Relaxed structures: MgHf2C

One point defect at a time was put into MgHf2C: Mg vacancy; Hf vacancy. The perfect cell has 32 atoms. Its lattice was held, and the atoms relaxed.

A neutral Mg vacancy in MgHf2C (P63/mmc), 32-atom cell, relaxed in r2SCAN:
{"group": "P-6m2", "cell": {"a": 6.556, "c": 15.654}, "sites": [["C", "2g", 0, 0, 0.2497], ["C", "6n", 0.5005, 0.001, 0.2495], ["Hf", "2h", "1/3", "2/3", 0.171], ["Hf", "2i", "2/3", "1/3", 0.3281], ["Hf", "6n", 0.1672, 0.3343, 0.3286], ["Hf", "6n", 0.3302, 0.1651, 0.171], ["Mg", "1d", "1/3", "2/3", 0.5], ["Mg", "3j", 0.1718, 0.3436, 0], ["Mg", "3k", 0.3327, 0.1663, 0.5]]}

A neutral Mg vacancy in MgHf2C (P63/mmc), 32-atom cell, relaxed in PBEsol:
{"group": "P-6m2", "cell": {"a": 6.515, "c": 15.542}, "sites": [["C", "2h", "1/3", "2/3", 0.2498], ["C", "6n", 0.3322, 0.1661, 0.2494], ["Hf", "2g", 0, 0, 0.3282], ["Hf", "2i", "2/3", "1/3", 0.171], ["Hf", "6n", 0.1682, 0.3363, 0.1708], ["Hf", "6n", 0.5004, 0.0008, 0.3286], ["Mg", "1f", "2/3", "1/3", 0.5], ["Mg", "3j", 0.5047, 0.0093, 0], ["Mg", "3k", 0.1669, 0.3338, 0.5]]}

A neutral Hf vacancy in MgHf2C (P63/mmc), 32-atom cell, relaxed in r2SCAN:
{"group": "P3m1", "cell": {"a": 6.556, "c": 15.654}, "sites": [["C", "1b", "1/3", "2/3", 0.0008], ["C", "1b", "1/3", "2/3", 0.5035], ["C", "3d", 0.3332, 0.1666, 0.0005], ["C", "3d", 0.3465, 0.1732, 0.4954], ["Hf", "1a", 0, 0, 0.9214], ["Hf", "1c", "2/3", "1/3", 0.0792], ["Hf", "1c", "2/3", "1/3", 0.4132], ["Hf", "3d", 0.0002, 0.5001, 0.9216], ["Hf", "3d", 0.1624, 0.3248, 0.4246], ["Hf", "3d", 0.1667, 0.3334, 0.0792], ["Hf", "3d", 0.5065, 0.013, 0.576], ["Mg", "1a", 0, 0, 0.2521], ["Mg", "1c", "2/3", "1/3", 0.7511], ["Mg", "3d", 0.0043, 0.5022, 0.249], ["Mg", "3d", 0.1701, 0.3402, 0.7538]]}

A neutral Hf vacancy in MgHf2C (P63/mmc), 32-atom cell, relaxed in PBEsol:
{"group": "P3m1", "cell": {"a": 6.515, "c": 15.542}, "sites": [["C", "1b", "1/3", "2/3", 0.0004], ["C", "1b", "1/3", "2/3", 0.5031], ["C", "3d", 0.3331, 0.1665, 0.0002], ["C", "3d", 0.3458, 0.1729, 0.4961], ["Hf", "1a", 0, 0, 0.921], ["Hf", "1c", "2/3", "1/3", 0.0789], ["Hf", "1c", "2/3", "1/3", 0.4137], ["Hf", "3d", 0.1624, 0.3249, 0.4249], ["Hf", "3d", 0.1666, 0.3332, 0.0789], ["Hf", "3d", 0.5001, 0.0001, 0.9214], ["Hf", "3d", 0.5058, 0.0116, 0.5766], ["Mg", "1a", 0, 0, 0.2519], ["Mg", "1c", "2/3", "1/3", 0.7515], ["Mg", "3d", 0.0039, 0.5019, 0.2491], ["Mg", "3d", 0.17, 0.3399, 0.753]]}
